Relaxed structures: Im-3m Na(111) on P-3m1 Sb2Te(0001)

4 cells of Na(111) on 7 of Sb2Te(0001), with [1-10] along [5-4-10]; the film is strained by −3.5% and −3.5% in the plane and +2.6% along its normal. The learned potential PET-MAD placed the film on the substrate, for up to three pairs of terminations. DFT then relaxed up to 6 Å on each side of the interface, with the rest of the substrate held and the rest of the film rigid, and the same atoms of each slab alone.

The interface (Na40Sb42Te21), relaxed in r2SCAN+rVV10:
103
Lattice="-2.1579 11.2126 0 -8.6315 -7.4751 0 0 0 43.2" pbc="T T F"
Sb -8.627 -7.472 7.554
Sb -6.469 -3.735 7.554
Sb -8.627 0.003 7.554
Sb -4.311 0.003 7.554
Sb -6.469 3.74 7.554
Sb -2.154 3.74 7.554
Sb -4.311 7.478 7.554
Sb -8.626 -4.976 9.069
Sb -6.468 -1.238 9.069
Sb -2.152 -1.238 9.069
Sb -8.626 2.5 9.069
Sb -4.31 2.5 9.069
Sb -6.468 6.237 9.069
Sb -2.152 6.237 9.069
Sb -8.635 -2.494 11.371
Sb -4.319 -2.494 11.371
Sb -6.477 1.243 11.371
Sb -2.162 1.243 11.371
Sb -8.635 4.981 11.371
Sb -4.319 4.981 11.371
Sb -2.162 8.718 11.371
Sb -6.474 -3.737 12.885
Sb -8.632 0 12.885
Sb -4.316 0 12.885
Sb 0 0 12.885
Sb -6.474 3.738 12.885
Sb -2.158 3.737 12.885
Sb -4.316 7.475 12.885
Te -8.632 -4.983 15.436
Te -6.474 -1.246 15.436
Te -2.158 -1.246 15.436
Te -8.632 2.492 15.436
Te -4.316 2.492 15.436
Te -6.474 6.229 15.436
Te -2.158 6.229 15.436
Sb -8.632 -2.492 17.126
Sb -4.316 -2.492 17.126
Sb -6.474 1.246 17.126
Sb -2.158 1.246 17.126
Sb -8.632 4.983 17.126
Sb -4.316 4.983 17.126
Sb -2.158 8.721 17.126
Te -8.627 -0.07 19.043
Te -6.423 -3.728 19.069
Te -4.293 0.005 19.12
Te -6.451 3.745 19.086
Te -2.215 3.759 19.069
Te -4.353 7.448 19.122
Te -2.156 11.202 19.075
Sb -2.224 6.231 20.788
Sb -6.397 -1.325 20.942
Sb -8.446 -4.995 20.954
Sb -2.141 -1.241 20.969
Sb -8.579 2.622 20.977
Sb -4.365 2.579 20.98
Sb -8.007 5.313 21.934
Te -2.106 1.259 22.643
Te -8.541 -2.513 22.669
Te -6.525 1.247 22.725
Te -2.107 8.728 22.721
Te -4.267 -2.243 22.836
Te -4.043 4.836 22.897
Na -5.762 6.634 24.645
Te -8.788 4.976 24.671
Na -2.008 6.275 24.723
Na -0.731 -0.404 24.807
Na -5.979 3.448 24.799
Na -6.462 -3.009 24.875
Na -4.339 0.114 24.914
Na -0.759 2.933 24.932
Na -8.695 1.733 25.094
Na -3.388 3.344 27.172
Na -4.248 8.687 27.195
Na -7.57 -0.725 27.264
Na -8.515 5.058 27.586
Na -1.192 0.738 28.318
Na -6.462 2.36 28.419
Na -2.13 6.276 28.418
Na -5.258 -3.011 28.451
Na -8.595 -3.704 29.441
Na -9.75 1.944 29.428
Na -4.28 0.03 29.503
Na -5.379 5.601 29.506
Na -7.539 -0.587 30.846
Na -3.223 3.151 30.846
Na -8.618 5.019 30.846
Na -4.302 8.757 30.846
Na -5.381 -3.077 32.133
Na -1.065 0.66 32.133
Na -6.46 2.529 32.133
Na -2.144 6.266 32.133
Na -8.618 -3.701 33.413
Na -4.303 0.037 33.413
Na -9.697 1.906 33.413
Na -5.382 5.643 33.413
Na -7.534 -0.581 34.42
Na -3.219 3.157 34.42
Na -8.613 5.025 34.42
Na -4.298 8.763 34.42
Na -5.37 -3.075 35.746
Na -1.054 0.662 35.746
Na -6.449 2.531 35.746
Na -2.133 6.269 35.746

The strained slab of Im-3m Na(111) alone (Na40), relaxed in r2SCAN+rVV10:
40
Lattice="-2.1579 11.2126 0 -8.6315 -7.4751 0 0 0 24" pbc="T T F"
Na -5.319 -2.698 6.541
Na -1.474 0.572 6.538
Na -6.202 2.204 6.541
Na -2.126 6.252 6.52
Na -5.496 5.601 7.706
Na -8.563 -3.802 7.783
Na -9.72 2 7.764
Na -4.313 0.018 8.445
Na -7.658 -0.594 8.84
Na -3.207 3.221 8.838
Na -4.288 8.651 8.831
Na -8.617 4.996 8.89
Na -5.414 -3.087 10.186
Na -1.088 0.637 10.186
Na -6.472 2.507 10.184
Na -2.166 6.25 10.171
Na -8.647 -3.712 11.448
Na -9.721 1.881 11.441
Na -5.396 5.631 11.418
Na -4.322 0.017 11.736
Na -7.559 -0.602 12.58
Na -3.243 3.135 12.58
Na -8.638 5.004 12.58
Na -4.322 8.742 12.58
Na -5.401 -3.093 13.866
Na -1.085 0.645 13.866
Na -6.48 2.514 13.866
Na -2.164 6.251 13.866
Na -8.639 -3.716 15.146
Na -4.323 0.021 15.146
Na -9.718 1.89 15.146
Na -5.402 5.628 15.146
Na -7.554 -0.596 16.154
Na -3.239 3.141 16.154
Na -8.633 5.01 16.154
Na -4.318 8.748 16.154
Na -5.39 -3.091 17.48
Na -1.074 0.647 17.48
Na -6.469 2.516 17.48
Na -2.153 6.253 17.48

The interface (Na40Sb42Te21), relaxed in r2SCAN+rVV10:
103
Lattice="-2.1579 11.2126 0 -8.6315 -7.4751 0 0 0 40.96" pbc="T T F"
Te -8.631 -4.982 6.719
Te -6.473 -1.245 6.719
Te -2.158 -1.245 6.719
Te -8.631 2.493 6.719
Te -4.315 2.493 6.719
Te -6.473 6.23 6.719
Te -2.158 6.23 6.719
Sb -8.627 -2.487 8.397
Sb -4.311 -2.487 8.397
Sb -6.469 1.251 8.397
Sb -2.153 1.251 8.397
Sb -8.627 4.988 8.397
Sb -4.311 4.988 8.397
Sb -2.153 8.726 8.397
Te -6.473 -3.736 10.361
Te -8.631 0.002 10.361
Te -4.315 0.002 10.361
Te 0.001 0.002 10.361
Te -6.473 3.739 10.361
Te -2.157 3.739 10.361
Te -4.315 7.477 10.361
Sb -8.632 -4.983 12.28
Sb -6.474 -1.246 12.28
Sb -2.158 -1.246 12.28
Sb -8.632 2.492 12.28
Sb -4.316 2.492 12.28
Sb -6.474 6.229 12.28
Sb -2.158 6.229 12.28
Te -8.632 -2.492 13.97
Te -4.316 -2.492 13.97
Te -6.474 1.246 13.97
Te -2.158 1.246 13.97
Te -8.632 4.983 13.97
Te -4.316 4.983 13.97
Te -2.158 8.721 13.97
Sb -6.474 -3.737 16.521
Sb -8.632 0 16.521
Sb -4.316 0 16.521
Sb 0 0 16.521
Sb -6.474 3.738 16.521
Sb -2.158 3.737 16.521
Sb -4.316 7.475 16.521
Sb -8.643 -4.981 18.034
Sb -6.491 -1.246 18.049
Sb -2.166 -1.237 18.046
Sb -8.64 2.509 18.035
Sb -4.322 2.469 18.024
Sb -6.473 6.235 18.045
Sb -2.146 6.244 18.042
Sb -8.697 -2.544 20.215
Sb -2.234 1.315 20.199
Sb -4.28 -2.516 20.318
Sb -6.528 1.321 20.29
Sb -8.59 4.963 20.314
Sb -2.254 8.716 20.313
Sb -2.775 4.095 21.028
Sb -8.672 -0.036 21.714
Sb -4.396 0.029 21.738
Sb -0.059 0.08 21.718
Sb -6.34 3.813 21.665
Sb -6.485 -3.739 21.786
Sb -4.339 7.464 21.789
Na -8.54 2.599 23.681
Sb -2.276 3.857 23.783
Na -2.254 0.706 23.911
Na -8.118 -2.144 23.978
Na -5.037 5.419 23.977
Na -8.066 -5.362 24.234
Na -4.26 -2.406 24.169
Na -5.077 2.244 24.241
Na -2.189 7.094 24.197
Na -6.622 -0.053 26.291
Na -3.21 9.609 26.278
Na -7.514 5.569 26.369
Na -2.144 3.712 26.663
Na -8.63 2.488 27.401
Na -7.478 -3.146 27.529
Na -3.409 0.608 27.493
Na -4.271 6.39 27.457
Na -8.675 -6.232 28.523
Na -4.304 -2.474 28.509
Na -9.694 -0.604 28.543
Na -5.415 3.192 28.54
Na -6.482 0.027 29.916
Na -2.166 3.764 29.916
Na -7.561 5.633 29.916
Na -3.245 9.37 29.916
Na -7.561 -3.087 31.203
Na -3.246 0.651 31.203
Na -8.64 2.519 31.203
Na -4.325 6.257 31.203
Na -8.64 -6.203 32.483
Na -4.325 -2.465 32.483
Na -9.719 -0.596 32.483
Na -5.404 3.141 32.483
Na -6.485 0.034 33.49
Na -2.169 3.771 33.49
Na -7.564 5.64 33.49
Na -3.248 9.378 33.49
Na -7.558 -3.076 34.816
Na -3.242 0.661 34.816
Na -8.637 2.53 34.816
Na -4.321 6.268 34.816
